Relaxed surfaces of ZnMnO3 (R-3)

Miller indices refer to the conventional cell with roughly a = 5.0 Å, c = 13.8 Å. A slab's termination, or an adsorbate's site, needn't be the most stable one. Unless it was free, the lattice is the bulk crystal's, which may come from another functional.

A (0001) slab with H2O added as an adsorbate (2 H, 12 Mn, 37 O and 12 Zn atoms, net moment 36 μB), relaxed in r2SCAN+U with the first 18 atoms held:
63
Lattice="0 8.5928 0 -7.4416 4.2964 0 0 0 22.5502" pbc="T T F"
Zn -2.488 4.299 6.424
Zn -4.968 8.596 6.425
Zn -0.007 8.596 6.426
O -0.958 1.599 6.646
O -3.394 2.679 6.646
O -5.592 4.325 6.646
O -0.631 4.325 6.647
O -3.438 5.895 6.646
O -5.875 6.975 6.645
O -0.914 6.975 6.646
O -3.111 8.622 6.646
O -5.919 10.191 6.646
Mn -4.968 2.868 7.639
Mn -0.007 2.868 7.639
Mn -2.488 7.164 7.639
Mn -2.487 1.435 7.754
Mn -4.968 5.732 7.754
Mn -0.007 5.732 7.754
O -1.547 2.769 8.765
O -4.281 4.251 8.765
O -6.596 5.878 8.767
O -1.636 5.877 8.765
O -4.031 7.074 8.767
O -6.762 8.546 8.763
O -1.798 8.547 8.768
O -4.112 10.174 8.764
O -6.508 11.362 8.765
Zn -0.001 0 9.624
Zn -2.487 4.294 9.621
Zn -4.974 8.605 9.63
Zn -0.007 2.86 10.409
Zn -2.496 7.168 10.406
Zn -4.968 11.46 10.459
O -0.858 1.3 11.313
O -3.164 2.907 11.272
O -5.92 4.407 11.271
O -0.949 4.386 11.27
O -3.347 5.588 11.274
O -5.668 7.206 11.302
O -0.699 7.217 11.27
O -3.425 8.685 11.3
O -5.823 9.861 11.262
Mn -4.961 5.718 12.292
Mn -0.005 5.726 12.275
Mn -2.495 10.03 12.308
Mn -2.492 4.292 12.397
Mn -4.972 8.598 12.416
Mn -0.006 8.577 12.408
O -1.87 2.843 13.409
O -4.062 4.468 13.364
O -1.537 5.567 13.386
O -4.354 7.129 13.412
O -6.55 8.782 13.4
O -1.576 8.775 13.417
O -4.032 9.875 13.41
O -6.807 11.412 13.357
O -6.485 5.536 13.459
Zn -0.006 2.853 13.564
Zn -2.496 7.157 13.587
Zn -4.951 11.447 13.904
H -5.862 4.663 15.069
O -5.615 3.885 15.618
H -6.465 12.079 15.84

A (0001) slab with NH3 added as an adsorbate (3 H, 12 Mn, 1 N, 36 O and 12 Zn atoms, net moment 36 μB), relaxed in r2SCAN+U with the first 18 atoms held:
64
Lattice="0 8.5928 0 -7.4416 4.2964 0 0 0 22.5502" pbc="T T F"
Zn -2.488 4.299 6.424
Zn -4.968 8.596 6.425
Zn -0.007 8.596 6.426
O -0.958 1.599 6.646
O -3.394 2.679 6.646
O -5.592 4.325 6.646
O -0.631 4.325 6.647
O -3.438 5.895 6.646
O -5.875 6.975 6.645
O -0.914 6.975 6.646
O -3.111 8.622 6.646
O -5.919 10.191 6.646
Mn -4.968 2.868 7.639
Mn -0.007 2.868 7.639
Mn -2.488 7.164 7.639
Mn -2.487 1.435 7.754
Mn -4.968 5.732 7.754
Mn -0.007 5.732 7.754
O -1.549 2.771 8.762
O -4.277 4.25 8.765
O -6.592 5.879 8.767
O -1.633 5.88 8.768
O -4.028 7.069 8.761
O -6.763 8.549 8.764
O -1.801 8.546 8.765
O -4.117 10.17 8.77
O -6.511 11.37 8.764
Zn -0.008 0.011 9.627
Zn -2.479 4.3 9.624
Zn -4.973 8.587 9.628
Zn -2.48 7.163 10.403
Zn -4.962 11.456 10.4
Zn -0.001 2.866 10.464
O -0.859 1.272 11.264
O -3.171 2.912 11.281
O -5.898 4.387 11.28
O -0.945 4.405 11.272
O -3.33 5.593 11.282
O -5.632 7.219 11.266
O -0.699 7.208 11.301
O -3.409 8.68 11.302
O -5.812 9.888 11.289
Mn -2.472 1.442 12.295
Mn -4.966 5.735 12.287
Mn -0.001 5.723 12.299
Mn -7.435 4.308 12.408
Mn -2.474 4.294 12.404
Mn -4.963 8.592 12.411
O -1.841 2.848 13.375
O -4.053 4.491 13.401
O -6.493 5.586 13.372
O -1.527 5.559 13.412
O -4.343 7.136 13.409
O -6.537 8.774 13.4
O -1.56 8.799 13.432
O -4.001 9.861 13.41
O -6.823 11.438 13.411
Zn -4.96 2.865 13.544
Zn -2.475 7.168 13.517
Zn -7.43 7.183 13.913
H -0.847 1.485 15.75
N -0.304 2.334 15.879
H -0.855 2.985 16.423
H -6.903 6.398 16.387

A (0001) slab with NH3 added as an adsorbate (3 H, 12 Mn, 1 N, 36 O and 12 Zn atoms, net moment 36 μB), relaxed in r2SCAN+U with the first 18 atoms held:
64
Lattice="0 8.5928 0 -7.4416 4.2964 0 0 0 22.5502" pbc="T T F"
Zn -2.488 4.299 6.424
Zn -4.968 8.596 6.425
Zn -0.007 8.596 6.426
O -0.958 1.599 6.646
O -3.394 2.679 6.646
O -5.592 4.325 6.646
O -0.631 4.325 6.647
O -3.438 5.895 6.646
O -5.875 6.975 6.645
O -0.914 6.975 6.646
O -3.111 8.622 6.646
O -5.919 10.191 6.646
Mn -4.968 2.868 7.639
Mn -0.007 2.868 7.639
Mn -2.488 7.164 7.639
Mn -2.487 1.435 7.754
Mn -4.968 5.732 7.754
Mn -0.007 5.732 7.754
O -1.549 2.77 8.764
O -4.277 4.25 8.764
O -6.592 5.88 8.767
O -1.633 5.88 8.766
O -4.028 7.068 8.762
O -6.761 8.549 8.763
O -1.799 8.546 8.765
O -4.117 10.17 8.77
O -6.51 11.367 8.767
Zn -0.007 0.01 9.626
Zn -2.48 4.301 9.624
Zn -4.971 8.586 9.631
Zn -2.476 7.161 10.405
Zn -4.96 11.449 10.402
Zn -7.44 7.159 10.462
O -0.856 1.266 11.266
O -3.169 2.907 11.279
O -5.896 4.383 11.276
O -0.938 4.405 11.27
O -3.325 5.587 11.278
O -5.628 7.217 11.265
O -0.698 7.203 11.31
O -3.405 8.678 11.306
O -5.807 9.884 11.297
Mn -2.466 1.441 12.296
Mn -4.961 5.731 12.282
Mn -7.439 10.014 12.305
Mn -7.428 4.305 12.409
Mn -2.469 4.291 12.4
Mn -4.96 8.586 12.416
O -1.83 2.847 13.365
O -4.049 4.485 13.397
O -6.486 5.588 13.36
O -1.524 5.554 13.414
O -4.336 7.129 13.408
O -6.535 8.763 13.404
O -1.552 8.801 13.445
O -3.996 9.856 13.417
O -6.816 11.435 13.417
Zn -4.955 2.86 13.549
Zn -2.468 7.166 13.523
Zn -7.421 7.182 13.941
H -0.98 1.266 15.378
N -0.459 2.055 15.763
H -7.127 5.992 16.306
H -1.078 2.584 16.365

A (0001) slab (12 Mn, 36 O and 12 Zn atoms, net moment 36 μB), relaxed in r2SCAN+U with the first 18 atoms held:
60
Lattice="0 8.5928 0 -7.4416 4.2964 0 0 0 22.5502" pbc="T T F"
Zn -2.488 4.299 6.424
Zn -4.968 8.596 6.425
Zn -0.007 8.596 6.426
O -0.958 1.599 6.646
O -3.394 2.679 6.646
O -5.592 4.325 6.646
O -0.631 4.325 6.647
O -3.438 5.895 6.646
O -5.875 6.975 6.645
O -0.914 6.975 6.646
O -3.111 8.622 6.646
O -5.919 10.191 6.646
Mn -4.968 2.868 7.639
Mn -0.007 2.868 7.639
Mn -2.488 7.164 7.639
Mn -2.487 1.435 7.754
Mn -4.968 5.732 7.754
Mn -0.007 5.732 7.754
O -1.548 2.772 8.765
O -4.28 4.25 8.765
O -6.595 5.877 8.765
O -1.634 5.877 8.765
O -4.029 7.069 8.765
O -6.76 8.547 8.765
O -1.799 8.547 8.765
O -4.115 10.173 8.765
O -6.51 11.365 8.765
Zn -0.007 0.003 9.63
Zn -2.487 4.3 9.63
Zn -4.968 8.596 9.63
Zn -0.007 2.867 10.421
Zn -2.487 7.164 10.421
Zn -4.968 11.46 10.421
O -0.86 1.29 11.283
O -3.175 2.917 11.283
O -5.907 4.395 11.282
O -0.946 4.395 11.283
O -3.34 5.586 11.283
O -5.656 7.213 11.283
O -0.695 7.213 11.283
O -3.426 8.691 11.283
O -5.821 9.882 11.283
Mn -2.487 1.435 12.295
Mn -4.967 5.731 12.295
Mn -0.006 5.731 12.294
Mn -2.487 4.299 12.41
Mn -4.968 8.595 12.41
Mn -0.006 8.596 12.41
O -1.864 2.842 13.403
O -4.061 4.488 13.403
O -6.497 5.568 13.403
O -1.536 5.568 13.402
O -4.344 7.138 13.402
O -6.542 8.784 13.402
O -1.581 8.785 13.403
O -4.017 9.864 13.403
O -6.824 11.434 13.403
Zn -0.007 2.867 13.623
Zn -2.487 7.163 13.624
Zn -4.967 11.46 13.626
